Relaxed surfaces of VNi (I41/amd)

Miller indices refer to the conventional cell with roughly a = 3.6 Å, c = 7.2 Å. A slab's termination, or an adsorbate's site, needn't be the most stable one. Unless it was free, the lattice is the bulk crystal's, which may come from another functional.

A (001) slab (6 Ni and 6 V atoms, net moment 10.2 μB), relaxed in r2SCAN:
12
Lattice="3.6092 0 0 0 3.6092 0 0 0 23.7422" pbc="T T F"
V 0 1.805 7.224
Ni 1.805 0 7.478
V 1.805 1.805 9.113
Ni 0 0 9.157
V 1.805 0 10.975
Ni 0 1.805 10.95
V 0 0 12.768
Ni 1.805 1.805 12.792
Ni 1.805 0 14.585
V 0 1.805 14.629
Ni 0 0 16.264
V 1.805 1.805 16.518

A (112) slab (10 Ni and 10 V atoms, net moment 16 μB), relaxed in r2SCAN:
20
Lattice="4.4725 0 0 0 5.1042 0 0 0 22.9433" pbc="T T F"
V 1.379 2.488 7.28
V 3.615 3.893 7.28
Ni 1.423 0.025 7.386
Ni 3.659 1.251 7.386
V 2.246 1.301 9.38
Ni 0.02 2.567 9.372
Ni 2.256 3.813 9.372
V 0.01 5.079 9.38
Ni 3.016 0.004 11.472
Ni 0.78 1.272 11.472
V 3.016 2.553 11.472
V 0.78 3.827 11.472
V 3.786 1.301 13.563
Ni 1.54 2.567 13.571
Ni 3.776 3.813 13.571
V 1.55 5.079 13.563
Ni 0.137 0.025 15.557
Ni 2.374 1.251 15.557
V 0.181 2.488 15.663
V 2.417 3.893 15.663

A (116) slab (20 Ni and 20 V atoms, net moment 32.9 μB), relaxed in r2SCAN:
40
Lattice="5.1042 0 0 0 8.4917 0 0 0 24.4946" pbc="T T F"
V 2.485 1.448 7.335
V 3.895 5.694 7.335
Ni 5.021 1.658 7.506
Ni 1.359 5.904 7.506
V 1.166 3.573 8.272
V 0.11 7.819 8.272
Ni 3.736 3.527 8.44
Ni 2.644 7.773 8.44
Ni 1.293 1.247 9.518
V 3.811 1.22 9.526
V 2.569 5.465 9.526
Ni 5.087 5.493 9.518
V 0.002 3.209 10.57
Ni 2.523 3.188 10.602
Ni 3.857 7.433 10.602
V 1.274 7.455 10.57
Ni 0.001 0.887 11.703
V 2.561 0.869 11.732
Ni 1.275 5.133 11.703
V 3.819 5.115 11.732
V 1.267 2.828 12.763
Ni 3.827 2.81 12.791
V 0.009 7.074 12.763
Ni 2.553 7.056 12.791
Ni 1.305 0.51 13.893
V 3.826 0.488 13.924
V 2.554 4.734 13.924
Ni 5.075 4.755 13.893
V 0.017 2.478 14.969
Ni 2.535 2.45 14.976
V 1.259 6.723 14.969
Ni 3.845 6.696 14.976
Ni 0.092 0.17 16.054
Ni 1.184 4.416 16.054
V 2.662 0.124 16.222
V 3.718 4.37 16.222
Ni 3.911 2.039 16.988
Ni 2.469 6.285 16.988
V 1.343 2.249 17.16
V 5.037 6.495 17.16

A (114) slab (14 Ni and 14 V atoms, net moment 23 μB), relaxed in r2SCAN:
28
Lattice="5.1042 0 0 2.5521 6.2883 0 0 0 24.2491" pbc="T T F"
V 6.425 4.063 7.332
Ni 3.863 4.357 7.46
V 5.114 0.037 8.097
Ni 2.538 0.062 8.135
V 3.717 2.195 8.628
Ni 1.239 2.164 8.831
V 5.121 4.295 9.507
Ni 2.531 4.299 9.552
V 1.261 0.121 10.307
Ni 3.84 0.131 10.27
V 2.586 2.223 10.984
Ni 5.086 2.236 11.017
Ni 3.837 4.328 11.75
V 6.393 4.327 11.752
Ni 2.543 0.147 12.499
V 5.091 0.148 12.497
Ni 1.294 2.238 13.232
V 3.794 2.252 13.265
V 5.119 4.354 13.942
Ni 2.54 4.343 13.979
V 1.259 0.18 14.742
Ni 3.849 0.175 14.697
Ni 5.141 2.311 15.418
V 2.664 2.279 15.621
Ni 3.843 4.412 16.114
V 6.37 4.438 16.152
Ni 2.518 0.118 16.789
V 5.06 0.411 16.918

A (213) slab (16 Ni and 16 V atoms, net moment 25.7 μB), relaxed in r2SCAN:
32
Lattice="4.4725 0 0 1.4563 7.938 0 0 0 25.0042" pbc="T T F"
V 2.187 1.243 7.422
Ni 4.454 2.452 7.785
Ni 2.212 3.617 8.066
V 4.405 4.865 8.283
V 2.192 6.212 8.605
Ni 4.461 7.405 8.962
Ni 0.78 0.664 9.323
V 3.024 1.895 9.678
V 0.788 3.174 10.016
Ni 3.034 4.388 10.318
Ni 5.273 5.597 10.609
V 3.036 6.823 10.941
V 3.82 0.108 11.344
Ni 1.565 1.355 11.67
Ni 3.784 2.588 12.009
V 1.551 3.812 12.351
V 3.805 5.052 12.653
Ni 1.572 6.275 12.995
Ni 3.791 7.509 13.335
V 4.552 0.818 13.66
V 2.32 2.041 14.063
Ni 4.555 3.266 14.395
Ni 2.322 4.475 14.686
V 4.568 5.69 14.988
V 2.332 6.969 15.326
Ni 3.12 0.262 15.681
Ni 0.895 1.459 16.042
V 3.164 2.652 16.399
V 0.951 3.999 16.721
Ni 3.144 5.247 16.938
Ni 5.375 6.411 17.219
V 3.169 7.621 17.582

A (111) slab (18 Ni and 18 V atoms, net moment 27.5 μB), relaxed in r2SCAN:
36
Lattice="5.1042 0 0 -2.5521 7.7764 0 0 0 24.8057" pbc="T T F"
V 1.344 5.602 7.417
Ni -1.197 5.606 7.537
V 2.618 3.388 7.923
Ni 0.017 3.499 7.972
V 1.181 1.247 8.416
Ni 3.815 1.316 8.542
Ni 2.534 6.968 9.065
V 0.029 6.994 9.156
V -1.294 4.786 9.714
Ni 1.301 4.799 9.7
V 0.044 2.627 10.267
Ni 2.544 2.629 10.262
Ni 1.275 0.494 10.869
V 3.837 0.517 10.93
Ni -0.004 6.107 11.487
V 2.545 6.124 11.504
Ni -1.271 3.935 12.089
V 1.294 3.95 12.097
Ni -0.005 1.807 12.716
V 2.535 1.792 12.709
V -1.269 7.395 13.302
Ni 1.28 7.412 13.319
V -0.009 5.225 13.876
Ni 2.553 5.248 13.937
Ni 1.284 3.114 14.544
V 3.784 3.115 14.538
Ni 2.527 0.943 15.106
V 0.018 0.956 15.092
V 1.247 6.524 15.65
Ni -1.258 6.551 15.741
Ni 0.014 4.426 16.263
V 2.647 4.495 16.39
Ni 3.811 2.243 16.834
V 1.21 2.354 16.882
Ni 5.025 0.137 17.269
V 2.484 0.141 17.389

A (100) slab (12 Ni and 12 V atoms, net moment 20.8 μB), relaxed in r2SCAN:
24
Lattice="3.6092 0 0 0 7.3457 0 0 0 23.5831" pbc="T T F"
V 1.805 1.957 7.254
V 0 7.225 7.254
Ni 0 3.725 7.445
Ni 1.805 5.457 7.445
Ni 1.805 0.034 9.014
Ni 0 1.803 9.014
V 1.805 3.633 9.13
V 0 5.549 9.13
V 0 0.017 10.902
V 1.805 1.82 10.902
Ni 0 3.658 10.873
Ni 1.805 5.524 10.873
Ni 0 1.851 12.71
V 1.805 3.69 12.682
V 0 5.493 12.682
Ni 1.805 7.331 12.71
V 1.805 1.876 14.453
V 0 7.306 14.453
Ni 0 3.707 14.569
Ni 1.805 5.475 14.569
Ni 1.805 0.052 16.138
Ni 0 1.785 16.138
V 1.805 3.552 16.33
V 0 5.63 16.33

A (105) slab (16 Ni and 16 V atoms, net moment 26.8 μB), relaxed in r2SCAN:
32
Lattice="3.6092 0 0 -1.8046 9.742 0 0 0 25.1057" pbc="T T F"
Ni 1.805 2.236 7.459
V 0 5.977 7.688
V 0 0.365 7.921
Ni 1.805 4.452 8.488
Ni 0 8.462 8.72
V 0 2.806 8.929
V 1.805 6.8 9.306
Ni 1.805 1.098 9.647
Ni 0 5.148 10.073
V 1.805 9.205 10.305
V 1.805 3.451 10.749
Ni 0 7.5 11.041
Ni 0 1.798 11.352
V 1.805 5.836 11.715
V 1.805 0.134 12.013
Ni 0 4.135 12.409
Ni 1.805 8.208 12.697
V 1.805 2.468 13.093
V 0 6.508 13.391
Ni 0 0.804 13.754
Ni 1.805 4.843 14.065
V 0 8.893 14.357
V 0 3.139 14.8
Ni 1.805 7.196 15.033
Ni 1.805 1.504 15.458
V 0 5.544 15.8
V 1.805 9.537 16.177
Ni 1.805 3.882 16.386
Ni 0 7.891 16.618
V 0 2.236 17.185
V 1.805 6.366 17.418
Ni 1.805 0.365 17.647
